Relaxed structures from a DFT study of the prismatic ⟨a⟩ edge dislocation in Co (P63/mmc)

They can include metastable forms and reference structures, such as a clean host or a free molecule. Learned potentials proposed many of the starting structures, and made any amorphous part.

A clean dipole's atoms and cell (Co324, net moment 536.4 μB), relaxed in RPBE:
324
Lattice="34.1996 0 0 1.212 26.1642 0 0 0 4.078" pbc="T T T"
Co 24.305 1.136 0.002
Co 26.898 1.117 0.002
Co 21.697 1.215 0.002
Co 29.501 1.162 0.002
Co 19.083 1.321 0.002
Co 32.123 1.254 0.001
Co 0.558 1.369 0.001
Co 16.457 1.444 0.002
Co 3.204 1.495 0.001
Co 5.856 1.611 0.002
Co 13.82 1.566 0.002
Co 8.511 1.68 0.002
Co 11.179 1.652 0.002
Co 23.037 3.329 0.001
Co 25.608 3.287 0.001
Co 28.177 3.294 0.001
Co 30.759 3.349 0.001
Co 20.454 3.413 0.002
Co 33.36 3.439 0.001
Co 17.856 3.519 0.002
Co 1.782 3.553 0.001
Co 15.23 3.639 0.002
Co 4.435 3.682 0.001
Co 7.126 3.789 0.001
Co 9.865 3.793 0.001
Co 12.569 3.762 0.002
Co 21.8 5.537 0.001
Co 24.345 5.476 0.001
Co 26.886 5.457 0.001
Co 29.433 5.482 0.001
Co 31.99 5.548 0.001
Co 0.364 5.645 0
Co 19.244 5.628 0.001
Co 16.665 5.737 0.001
Co 2.97 5.762 0
Co 5.643 5.898 0
Co 14.037 5.856 0.001
Co 8.486 5.961 0
Co 11.266 5.976 0.001
Co 25.626 7.643 0
Co 28.135 7.644 0
Co 23.12 7.69 0.001
Co 30.646 7.691 0
Co 20.622 7.775 0.001
Co 33.148 7.78 0
Co 1.431 7.903 0
Co 18.138 7.886 0.001
Co 15.685 8.023 0.001
Co 3.869 8.062 0
Co 13.283 8.191 0.001
Co 6.249 8.258 0
Co 8.592 8.375 0
Co 10.93 8.362 0
Co 26.874 9.826 0
Co 21.929 9.938 0
Co 24.397 9.857 0
Co 29.352 9.853 0
Co 31.822 9.934 0
Co 19.476 10.053 0.001
Co 34.275 10.057 0
Co 2.509 10.21 0
Co 17.039 10.187 0.001
Co 14.618 10.338 0
Co 4.926 10.379 0
Co 7.348 10.52 0
Co 12.201 10.486 0
Co 9.773 10.566 0
Co 23.191 12.103 0
Co 20.754 12.223 0
Co 1.215 12.366 0
Co 18.324 12.36 0
Co 3.643 12.521 0
Co 15.896 12.499 0
Co 6.083 12.649 0
Co 13.463 12.627 0
Co 8.543 12.72 0
Co 11.01 12.71 0
Co 22.005 14.392 0
Co 19.58 14.531 0
Co 34.149 14.523 0
Co 2.38 14.672 0
Co 17.15 14.666 0.001
Co 4.827 14.796 0
Co 14.709 14.784 0.001
Co 7.293 14.878 0
Co 9.773 14.903 0
Co 12.249 14.87 0.001
Co 23.267 16.549 0
Co 20.856 16.695 0.001
Co 32.867 16.673 0
Co 1.095 16.82 0
Co 18.425 16.827 0.001
Co 3.549 16.941 0
Co 15.973 16.939 0.001
Co 6.025 17.028 0.001
Co 13.502 17.026 0.001
Co 8.518 17.074 0.001
Co 11.014 17.073 0.001
Co 24.563 18.728 0
Co 31.522 18.819 0
Co 22.198 18.851 0.001
Co 19.767 18.971 0.001
Co 33.938 18.954 0.001
Co 2.213 19.068 0.001
Co 17.291 19.079 0.001
Co 4.718 19.162 0.001
Co 7.237 19.226 0.001
Co 12.28 19.23 0.001
Co 14.793 19.169 0.001
Co 9.76 19.25 0.001
Co 23.93 20.983 0.001
Co 26.721 20.994 0.001
Co 29.673 20.968 0.001
Co 32.352 21.047 0.001
Co 21.289 21.075 0.001
Co 18.7 21.181 0.002
Co 34.966 21.155 0.001
Co 3.35 21.261 0.001
Co 5.918 21.348 0.001
Co 16.137 21.283 0.002
Co 8.477 21.401 0.002
Co 11.03 21.407 0.002
Co 13.582 21.365 0.002
Co 25.408 23.029 0.002
Co 28.163 22.977 0.002
Co 22.745 23.125 0.002
Co 30.87 23.082 0.002
Co 20.115 23.244 0.002
Co 33.524 23.199 0.002
Co 1.954 23.322 0.002
Co 4.566 23.434 0.002
Co 17.508 23.365 0.002
Co 7.163 23.521 0.002
Co 12.329 23.543 0.002
Co 14.915 23.469 0.002
Co 9.748 23.561 0.002
Co 26.807 25.122 0.002
Co 29.445 25.15 0.002
Co 24.16 25.197 0.002
Co 32.092 25.245 0.002
Co 21.53 25.299 0.002
Co 18.902 25.423 0.002
Co 34.736 25.362 0.002
Co 3.178 25.488 0.002
Co 16.279 25.546 0.002
Co 5.81 25.604 0.002
Co 13.662 25.646 0.002
Co 8.433 25.686 0.002
Co 11.046 25.706 0.002
Co 22.981 0.519 2.041
Co 25.597 0.461 2.041
Co 28.211 0.484 2.041
Co 20.365 0.617 2.041
Co 30.833 0.568 2.041
Co 17.742 0.74 2.041
Co 33.466 0.685 2.041
Co 1.907 0.81 2.041
Co 4.552 0.927 2.041
Co 15.114 0.864 2.041
Co 7.2 1.022 2.041
Co 9.836 1.046 2.041
Co 12.484 0.968 2.041
Co 24.313 2.623 2.04
Co 26.893 2.607 2.04
Co 29.479 2.65 2.04
Co 21.727 2.695 2.04
Co 32.077 2.738 2.04
Co 19.135 2.799 2.04
Co 0.49 2.85 2.04
Co 16.528 2.919 2.041
Co 3.12 2.973 2.04
Co 13.899 3.039 2.041
Co 5.774 3.089 2.04
Co 11.239 3.135 2.041
Co 8.485 3.195 2.04
Co 23.059 4.801 2.04
Co 25.61 4.76 2.04
Co 28.164 4.768 2.04
Co 30.723 4.822 2.04
Co 20.504 4.881 2.04
Co 33.292 4.91 2.04
Co 1.676 5.017 2.04
Co 17.941 4.982 2.04
Co 4.291 5.124 2.04
Co 15.354 5.089 2.04
Co 6.973 5.2 2.04
Co 9.938 5.176 2.04
Co 12.716 5.182 2.04
Co 24.359 6.936 2.04
Co 26.879 6.918 2.039
Co 29.402 6.944 2.039
Co 21.846 6.996 2.04
Co 31.921 7.009 2.039
Co 19.347 7.085 2.04
Co 34.425 7.104 2.039
Co 2.698 7.219 2.039
Co 16.87 7.192 2.04
Co 14.437 7.312 2.04
Co 5.112 7.354 2.039
Co 12.069 7.436 2.039
Co 7.454 7.465 2.039
Co 9.756 7.479 2.039
Co 23.136 9.14 2.039
Co 25.624 9.094 2.039
Co 28.121 9.094 2.039
Co 30.613 9.142 2.039
Co 20.664 9.225 2.039
Co 33.088 9.231 2.039
Co 18.212 9.336 2.039
Co 1.341 9.353 2.039
Co 3.769 9.501 2.039
Co 15.78 9.467 2.039
Co 13.368 9.613 2.039
Co 6.177 9.66 2.039
Co 10.966 9.74 2.039
Co 8.575 9.762 2.039
Co 24.388 11.296 2.039
Co 26.865 11.264 2.039
Co 29.345 11.292 2.038
Co 21.928 11.38 2.039
Co 31.81 11.376 2.038
Co 19.486 11.497 2.039
Co 34.256 11.501 2.039
Co 17.055 11.631 2.039
Co 2.486 11.65 2.039
Co 4.911 11.803 2.039
Co 14.63 11.771 2.039
Co 7.338 11.922 2.039
Co 12.205 11.896 2.039
Co 9.772 11.959 2.039
Co 28.095 13.449 2.038
Co 23.173 13.536 2.039
Co 25.627 13.456 2.038
Co 30.554 13.522 2.038
Co 20.74 13.664 2.039
Co 32.993 13.653 2.038
Co 1.221 13.808 2.039
Co 18.312 13.803 2.039
Co 15.882 13.94 2.039
Co 3.65 13.959 2.039
Co 6.089 14.08 2.039
Co 8.541 14.145 2.039
Co 10.997 14.136 2.039
Co 13.445 14.061 2.039
Co 26.862 15.601 2.038
Co 24.434 15.676 2.038
Co 29.288 15.652 2.038
Co 22.018 15.824 2.039
Co 31.709 15.795 2.038
Co 19.597 15.975 2.039
Co 34.127 15.964 2.039
Co 2.361 16.116 2.039
Co 17.16 16.11 2.04
Co 4.815 16.238 2.039
Co 14.708 16.226 2.04
Co 7.285 16.317 2.04
Co 9.764 16.342 2.04
Co 12.241 16.309 2.04
Co 25.702 17.802 2.038
Co 28.04 17.792 2.038
Co 30.383 17.918 2.038
Co 23.351 17.97 2.039
Co 20.951 18.139 2.04
Co 32.766 18.113 2.039
Co 1.007 18.27 2.04
Co 18.499 18.277 2.04
Co 3.49 18.391 2.04
Co 16.016 18.389 2.04
Co 5.993 18.479 2.04
Co 8.504 18.525 2.04
Co 11.013 18.523 2.04
Co 13.519 18.475 2.04
Co 25.387 20.191 2.04
Co 28.162 20.204 2.039
Co 22.608 20.307 2.04
Co 31.004 20.276 2.04
Co 19.978 20.427 2.04
Co 33.674 20.411 2.04
Co 2.078 20.527 2.04
Co 17.397 20.535 2.04
Co 4.651 20.623 2.04
Co 14.841 20.628 2.04
Co 7.208 20.688 2.04
Co 9.754 20.711 2.04
Co 12.296 20.69 2.04
Co 24.077 22.402 2.04
Co 26.783 22.375 2.04
Co 29.52 22.38 2.041
Co 21.414 22.524 2.04
Co 32.21 22.491 2.041
Co 18.787 22.644 2.041
Co 34.862 22.619 2.041
Co 3.283 22.733 2.041
Co 5.883 22.822 2.041
Co 13.604 22.836 2.041
Co 16.188 22.751 2.041
Co 8.464 22.875 2.041
Co 11.033 22.88 2.041
Co 25.465 24.514 2.041
Co 28.134 24.489 2.041
Co 22.824 24.598 2.041
Co 30.787 24.56 2.041
Co 20.187 24.719 2.041
Co 33.44 24.677 2.041
Co 1.886 24.803 2.041
Co 17.561 24.842 2.041
Co 4.52 24.917 2.041
Co 14.946 24.949 2.041
Co 7.142 25.008 2.041
Co 12.337 25.03 2.041
Co 9.744 25.051 2.041
Co 25.639 12.03 4.077
Co 28.096 12.024 4.077
Co 30.547 12.091 4.077
Co 32.986 12.214 4.077
Co 26.864 14.208 4.077
Co 29.297 14.249 4.077
Co 24.431 14.268 4.077
Co 31.725 14.37 4.077
Co 25.669 16.424 4.077
Co 28.06 16.407 4.077
Co 30.458 16.514 4.077
Co 26.875 18.688 4.077
Co 29.177 18.705 4.077

A clean dipole's atoms and cell (Co324, net moment 536.4 μB), relaxed in RPBE:
324
Lattice="34.2018 0 0 1.196 26.1624 0 0 0 4.078" pbc="T T T"
Co 23.127 1.139 0
Co 25.72 1.113 0
Co 20.517 1.223 0
Co 28.32 1.152 0
Co 30.942 1.242 0
Co 17.902 1.331 0
Co 33.577 1.356 0
Co 2.021 1.484 0
Co 15.276 1.454 0.001
Co 4.675 1.603 0.001
Co 12.639 1.574 0.001
Co 7.329 1.676 0.001
Co 9.998 1.656 0.001
Co 21.861 3.334 0
Co 29.58 3.339 0
Co 19.276 3.421 0
Co 32.18 3.427 0
Co 0.599 3.541 0
Co 16.676 3.529 0.001
Co 14.049 3.649 0.001
Co 3.25 3.67 0
Co 5.941 3.785 0
Co 8.676 3.793 0.001
Co 11.384 3.768 0.001
Co 20.624 5.543 0
Co 23.17 5.478 0
Co 18.067 5.637 0
Co 33.385 5.633 0
Co 1.786 5.749 0
Co 15.485 5.745 0.001
Co 4.453 5.884 0
Co 12.853 5.865 0.001
Co 7.295 5.963 0.002
Co 10.07 5.977 0.002
Co 21.947 7.695 0
Co 19.45 7.783 0
Co 31.975 7.768 0
Co 16.967 7.895 0.001
Co 34.46 7.889 0
Co 2.7 8.046 0.001
Co 14.516 8.034 0.001
Co 5.085 8.24 0.002
Co 12.117 8.203 0.002
Co 7.429 8.374 0.002
Co 9.766 8.367 0.002
Co 20.759 9.946 0
Co 33.106 10.043 0
Co 18.306 10.062 0.001
Co 1.338 10.194 0.001
Co 15.87 10.198 0.001
Co 13.449 10.349 0.002
Co 3.757 10.364 0.002
Co 6.178 10.511 0.002
Co 11.031 10.494 0.002
Co 8.604 10.566 0.002
Co 22.021 12.111 0
Co 19.584 12.233 0
Co 31.817 12.198 0
Co 34.246 12.35 0
Co 17.154 12.37 0.001
Co 2.471 12.506 0.001
Co 14.726 12.508 0.001
Co 4.91 12.639 0.002
Co 12.291 12.634 0.002
Co 7.369 12.716 0.002
Co 9.837 12.713 0.002
Co 20.836 14.403 0
Co 18.41 14.542 0
Co 32.98 14.507 0
Co 1.208 14.658 0.001
Co 15.979 14.674 0.001
Co 3.652 14.786 0.001
Co 13.536 14.791 0.002
Co 6.117 14.872 0.002
Co 8.597 14.902 0.002
Co 11.074 14.873 0.002
Co 22.099 16.562 0
Co 19.685 16.706 0
Co 31.698 16.655 0
Co 17.252 16.835 0.001
Co 34.124 16.806 0.001
Co 2.373 16.93 0.001
Co 14.798 16.945 0.001
Co 4.847 17.021 0.001
Co 12.325 17.029 0.002
Co 7.339 17.071 0.002
Co 9.836 17.073 0.002
Co 23.402 18.735 0
Co 30.358 18.803 0
Co 21.029 18.861 0
Co 32.766 18.94 0
Co 18.591 18.979 0.001
Co 1.033 19.057 0.001
Co 16.112 19.084 0.001
Co 3.536 19.153 0.001
Co 6.055 19.22 0.001
Co 8.578 19.248 0.002
Co 11.098 19.231 0.002
Co 13.612 19.173 0.001
Co 22.726 20.987 0
Co 25.477 20.983 0
Co 28.47 20.965 0
Co 31.158 21.035 0
Co 20.095 21.081 0
Co 33.777 21.143 0.001
Co 17.511 21.188 0.001
Co 2.161 21.251 0.001
Co 4.73 21.34 0.001
Co 14.949 21.289 0.001
Co 7.29 21.396 0.001
Co 9.844 21.406 0.001
Co 12.395 21.368 0.001
Co 24.2 23.036 0
Co 26.952 22.96 0
Co 21.546 23.133 0
Co 29.672 23.069 0
Co 32.329 23.185 0
Co 18.92 23.253 0
Co 34.961 23.309 0.001
Co 3.373 23.423 0.001
Co 16.315 23.372 0.001
Co 5.972 23.513 0.001
Co 11.139 23.544 0.001
Co 13.724 23.474 0.001
Co 8.558 23.558 0.001
Co 25.61 25.119 0
Co 28.244 25.135 0
Co 22.961 25.203 0
Co 30.895 25.231 0
Co 20.332 25.308 0
Co 33.54 25.348 0
Co 17.705 25.432 0.001
Co 1.981 25.474 0.001
Co 4.615 25.594 0.001
Co 15.084 25.554 0.001
Co 7.238 25.679 0.001
Co 9.853 25.705 0.001
Co 12.468 25.651 0.001
Co 21.8 0.525 2.039
Co 24.416 0.46 2.039
Co 27.03 0.475 2.039
Co 19.184 0.627 2.039
Co 29.652 0.556 2.039
Co 32.285 0.672 2.039
Co 0.725 0.799 2.039
Co 16.561 0.75 2.039
Co 3.371 0.918 2.04
Co 13.933 0.873 2.04
Co 6.018 1.015 2.04
Co 8.657 1.047 2.04
Co 11.303 0.975 2.04
Co 23.135 2.626 2.039
Co 25.715 2.603 2.038
Co 28.3 2.64 2.039
Co 20.549 2.703 2.039
Co 30.897 2.726 2.039
Co 17.956 2.808 2.039
Co 33.509 2.838 2.039
Co 15.347 2.929 2.039
Co 1.937 2.962 2.039
Co 12.717 3.047 2.04
Co 4.591 3.082 2.039
Co 10.053 3.142 2.04
Co 7.296 3.188 2.04
Co 21.882 4.805 2.039
Co 24.434 4.759 2.038
Co 26.987 4.762 2.038
Co 29.546 4.813 2.039
Co 19.327 4.888 2.039
Co 32.114 4.899 2.039
Co 0.495 5.005 2.039
Co 16.763 4.992 2.039
Co 3.108 5.115 2.039
Co 14.174 5.097 2.04
Co 5.786 5.198 2.039
Co 8.731 5.173 2.04
Co 11.531 5.187 2.04
Co 23.184 6.938 2.038
Co 25.704 6.915 2.038
Co 28.227 6.937 2.038
Co 20.673 7.001 2.039
Co 30.747 6.999 2.039
Co 18.174 7.094 2.039
Co 33.253 7.092 2.039
Co 1.528 7.206 2.039
Co 15.699 7.201 2.04
Co 3.946 7.341 2.04
Co 13.27 7.321 2.04
Co 10.906 7.442 2.041
Co 6.293 7.46 2.041
Co 8.595 7.48 2.041
Co 21.963 9.145 2.039
Co 24.45 9.094 2.038
Co 26.946 9.09 2.038
Co 29.439 9.133 2.038
Co 19.492 9.232 2.039
Co 31.917 9.219 2.039
Co 17.042 9.346 2.04
Co 34.372 9.338 2.039
Co 2.599 9.486 2.04
Co 14.611 9.477 2.04
Co 5.008 9.647 2.041
Co 12.199 9.623 2.041
Co 9.798 9.745 2.041
Co 7.407 9.758 2.041
Co 23.215 11.3 2.038
Co 25.691 11.263 2.038
Co 28.172 11.284 2.038
Co 20.757 11.388 2.039
Co 30.639 11.363 2.038
Co 18.316 11.508 2.039
Co 33.086 11.486 2.039
Co 1.316 11.635 2.04
Co 15.885 11.641 2.04
Co 3.74 11.79 2.04
Co 13.46 11.78 2.04
Co 6.167 11.914 2.041
Co 11.034 11.902 2.041
Co 8.601 11.959 2.041
Co 26.921 13.444 2.038
Co 22.003 13.546 2.039
Co 24.454 13.459 2.038
Co 29.382 13.51 2.038
Co 31.824 13.636 2.039
Co 19.57 13.675 2.039
Co 17.142 13.813 2.04
Co 34.252 13.791 2.039
Co 2.478 13.945 2.04
Co 14.711 13.949 2.04
Co 4.916 14.071 2.041
Co 7.367 14.141 2.041
Co 9.823 14.139 2.041
Co 12.273 14.067 2.041
Co 25.693 15.602 2.038
Co 28.118 15.639 2.038
Co 23.265 15.688 2.038
Co 20.849 15.838 2.039
Co 30.541 15.775 2.038
Co 32.958 15.947 2.039
Co 18.425 15.986 2.039
Co 1.188 16.101 2.04
Co 15.987 16.119 2.04
Co 3.639 16.227 2.04
Co 13.532 16.232 2.04
Co 6.108 16.311 2.041
Co 8.587 16.34 2.041
Co 11.064 16.312 2.041
Co 24.542 17.811 2.038
Co 26.88 17.79 2.038
Co 29.222 17.894 2.038
Co 22.186 17.987 2.039
Co 31.598 18.093 2.039
Co 19.778 18.152 2.039
Co 17.322 18.285 2.04
Co 34.033 18.255 2.04
Co 2.311 18.381 2.04
Co 14.836 18.395 2.04
Co 4.812 18.472 2.04
Co 7.322 18.521 2.041
Co 9.832 18.524 2.041
Co 12.338 18.479 2.04
Co 24.159 20.193 2.039
Co 26.953 20.208 2.038
Co 21.408 20.317 2.039
Co 29.798 20.257 2.039
Co 18.785 20.434 2.039
Co 32.481 20.397 2.04
Co 16.208 20.541 2.04
Co 35.09 20.516 2.04
Co 3.463 20.615 2.04
Co 13.654 20.632 2.04
Co 6.021 20.682 2.04
Co 8.568 20.709 2.04
Co 11.11 20.691 2.04
Co 22.873 22.41 2.039
Co 25.572 22.369 2.039
Co 28.317 22.373 2.039
Co 20.215 22.532 2.039
Co 31.012 22.475 2.039
Co 33.668 22.606 2.04
Co 2.09 22.722 2.04
Co 17.592 22.652 2.039
Co 4.691 22.814 2.04
Co 12.414 22.839 2.04
Co 14.996 22.757 2.04
Co 7.274 22.871 2.04
Co 9.844 22.879 2.04
Co 24.265 24.516 2.039
Co 26.932 24.48 2.039
Co 29.59 24.548 2.039
Co 21.625 24.606 2.039
Co 18.989 24.728 2.039
Co 32.243 24.663 2.039
Co 16.365 24.85 2.039
Co 34.891 24.791 2.039
Co 3.325 24.907 2.04
Co 5.948 25.001 2.04
Co 8.552 25.048 2.04
Co 11.145 25.032 2.04
Co 13.752 24.955 2.04
Co 24.431 3.287 4.077
Co 27 3.288 4.077
Co 25.711 5.454 4.077
Co 28.256 5.475 4.077
Co 30.812 5.537 4.077
Co 24.452 7.644 4.077
Co 26.962 7.639 4.077
Co 29.472 7.682 4.077
Co 25.701 9.825 4.077
Co 28.18 9.845 4.077
Co 23.225 9.861 4.077
Co 30.651 9.922 4.077
Co 24.468 12.032 4.077
Co 26.925 12.019 4.077
Co 29.377 12.079 4.077
Co 25.693 14.209 4.077
Co 28.128 14.239 4.077
Co 23.261 14.276 4.077
Co 30.556 14.353 4.077
Co 24.502 16.432 4.077
Co 26.894 16.401 4.077
Co 29.291 16.496 4.077
Co 25.719 18.686 4.077
Co 28.02 18.696 4.077
